Relaxed surfaces of S4Ba2La5As3 (R3m)

Miller indices refer to the conventional cell with roughly a = 4.4 Å, c = 74.1 Å. A slab's termination, or an adsorbate's site, needn't be the most stable one. Unless it was free, the lattice is the bulk crystal's, which may come from another functional.

A (11-20) slab with As4La8S6 beyond the crystal's formula (As16Ba8La28S22), relaxed in r2SCAN:
74
Lattice="7.5432 0 0 2.5144 24.9936 0 0 0 26.6877" pbc="T T F"
S 2.22 4.09 8.024
As 5.086 7.397 7.954
As 5.018 17.674 7.975
S 7.868 20.928 8.045
La 2.783 9.015 8.114
La 7.458 5.534 8.151
S 2.117 14.333 8.164
La 7.416 15.94 8.196
La 2.63 19.479 8.169
Ba 1.423 1.896 9.929
Ba 8.656 23.128 9.932
La 3.75 5.498 9.976
As 1.261 7.332 10.017
As 3.772 10.838 10.036
La 3.763 15.915 10.021
La 6.312 19.517 9.97
S 6.34 3.923 10.119
As 8.81 17.712 10.102
S 3.729 21.093 10.147
S 3.784 0.016 10.196
La 6.219 9.019 10.237
S 6.341 14.312 10.181
La 1.328 12.653 10.251
S 0.012 0.015 12.116
Ba 5.059 1.872 12.208
S 2.512 3.847 12.209
La 5.027 12.555 12.247
As 5.033 17.744 12.214
S 7.57 21.171 12.221
Ba 5.021 23.166 12.21
La 7.546 5.554 12.306
As 5.016 7.235 12.256
La 2.496 9.074 12.274
As 7.529 10.857 12.258
S 2.522 14.265 12.27
La 7.538 15.996 12.348
La 2.531 19.453 12.33
La 3.766 15.996 14.34
La 3.774 5.554 14.381
As 1.245 7.235 14.432
La 6.267 9.074 14.414
As 3.757 10.857 14.429
La 8.799 12.555 14.441
S 6.294 14.265 14.417
La 6.303 19.453 14.358
Ba 1.288 1.872 14.48
S 6.284 3.847 14.479
As 8.805 17.744 14.474
S 3.798 21.171 14.467
Ba 8.793 23.166 14.478
S 3.783 0.015 14.572
La 5.1 12.653 16.437
S 0.012 0.016 16.492
La 2.447 9.019 16.451
S 2.57 14.312 16.507
S 7.501 21.093 16.541
S 2.568 3.923 16.569
As 5.039 17.712 16.585
La 7.522 5.498 16.712
As 5.033 7.332 16.671
As 7.544 10.838 16.652
La 7.535 15.915 16.667
La 2.54 19.517 16.718
Ba 5.194 1.896 16.759
Ba 4.884 23.128 16.756
La 3.686 5.534 18.536
S 5.888 14.333 18.523
La 3.644 15.94 18.492
La 6.402 19.479 18.519
La 6.555 9.015 18.573
S 4.097 20.928 18.643
S 5.992 4.09 18.663
As 1.315 7.397 18.733
As 8.79 17.674 18.713

A (11-20) slab with As2La6S2 beyond the crystal's formula (As14Ba8La26S18), relaxed in r2SCAN:
66
Lattice="7.5432 0 0 2.5144 24.9936 0 0 0 26.6877" pbc="T T F"
As 7.446 10.871 7.949
La 2.247 9.225 8.108
S 2.554 14.362 8.122
La 5.038 12.686 8.2
La 7.707 15.824 8.257
As 1.342 7.234 9.95
As 3.778 10.838 10.039
As 8.743 17.773 10.034
Ba 8.77 23.059 10.047
S 3.78 0.006 10.097
Ba 1.303 1.946 10.06
La 8.786 12.583 10.143
S 6.249 3.853 10.209
La 6.36 9.118 10.189
S 6.276 14.277 10.176
La 3.701 15.969 10.209
S 3.816 21.151 10.218
La 3.924 5.549 10.326
La 6.13 19.418 10.278
S 0.009 0.001 12.031
S 7.548 21.168 12.143
Ba 5.031 1.862 12.197
S 2.53 3.833 12.165
La 7.609 5.556 12.164
La 2.476 19.465 12.186
Ba 5.048 23.139 12.192
As 5.072 7.252 12.283
La 2.54 9.054 12.253
As 7.534 10.823 12.284
La 5.033 12.58 12.275
S 2.525 14.284 12.277
La 7.52 15.969 12.269
As 5.014 17.755 12.306
As 1.301 7.252 14.404
La 6.311 9.054 14.434
As 3.762 10.823 14.404
La 8.805 12.58 14.412
S 6.297 14.284 14.411
La 3.749 15.969 14.419
As 8.785 17.755 14.382
Ba 1.26 1.862 14.49
S 6.301 3.833 14.523
La 3.838 5.556 14.524
La 6.248 19.465 14.502
S 3.776 21.168 14.545
Ba 8.82 23.139 14.496
S 3.78 0.001 14.657
La 7.696 5.549 16.362
La 2.358 19.418 16.409
S 2.478 3.853 16.479
La 2.588 9.118 16.498
La 5.014 12.583 16.545
S 2.505 14.277 16.512
La 7.472 15.969 16.479
S 7.587 21.151 16.47
S 0.009 0.006 16.591
Ba 5.075 1.946 16.628
As 7.549 10.838 16.648
Ba 4.999 23.059 16.641
As 5.113 7.234 16.738
As 4.972 17.773 16.654
La 3.936 15.824 18.43
La 8.81 12.686 18.488
La 6.019 9.225 18.58
S 6.326 14.362 18.566
As 3.674 10.871 18.739

A (11-20) slab with Ba4S8 beyond the crystal's formula (As12Ba12La20S24), relaxed in r2SCAN:
68
Lattice="7.5432 0 0 2.5144 24.9936 0 0 0 26.6877" pbc="T T F"
S 0.003 0.02 7.727
Ba 5.18 2.029 7.764
Ba 4.876 22.997 7.758
S 2.827 3.793 8.005
S 7.236 21.251 8.021
S 2.555 14.296 8.335
S 3.77 0.02 9.794
Ba 1.2 1.914 9.75
Ba 8.859 23.128 9.757
La 1.369 12.662 10.023
La 3.764 15.912 10.041
La 3.474 5.38 10.072
La 6.582 19.663 10.087
S 6.056 3.761 10.183
As 1.046 7.226 10.212
La 6.182 8.989 10.241
As 3.794 10.781 10.237
S 3.997 21.258 10.182
As 8.939 17.795 10.277
S 6.33 14.305 10.463
S 7.545 0.02 12.16
Ba 4.937 1.781 12.205
S 2.373 3.793 12.226
La 7.372 5.444 12.163
As 4.917 7.182 12.183
La 2.421 8.986 12.167
As 7.492 10.796 12.163
La 5.03 12.487 12.217
S 2.551 14.29 12.185
La 7.607 16.116 12.22
As 5.144 17.822 12.168
La 2.703 19.579 12.159
S 7.691 21.245 12.238
Ba 5.123 23.253 12.202
S 3.919 21.245 14.449
S 3.773 0.02 14.528
Ba 1.165 1.781 14.483
S 6.145 3.793 14.461
La 3.601 5.444 14.525
As 1.145 7.182 14.505
La 6.193 8.986 14.52
As 3.72 10.796 14.525
La 1.259 12.487 14.47
S 6.323 14.29 14.502
La 3.836 16.116 14.468
As 8.916 17.822 14.52
La 6.474 19.579 14.528
Ba 8.895 23.253 14.485
S 2.559 14.305 16.224
La 2.41 8.989 16.447
As 5.167 17.795 16.41
S 2.285 3.761 16.505
As 4.818 7.226 16.476
As 7.565 10.781 16.451
S 7.769 21.258 16.506
La 7.245 5.38 16.615
La 7.535 15.912 16.647
La 2.81 19.663 16.6
La 5.14 12.662 16.665
S 7.542 0.02 16.893
Ba 4.971 1.914 16.937
Ba 5.087 23.128 16.931
S 6.326 14.296 18.353
S 6.598 3.793 18.683
S 3.464 21.251 18.667
Ba 1.409 2.029 18.923
Ba 8.647 22.997 18.93
S 3.775 0.02 18.96
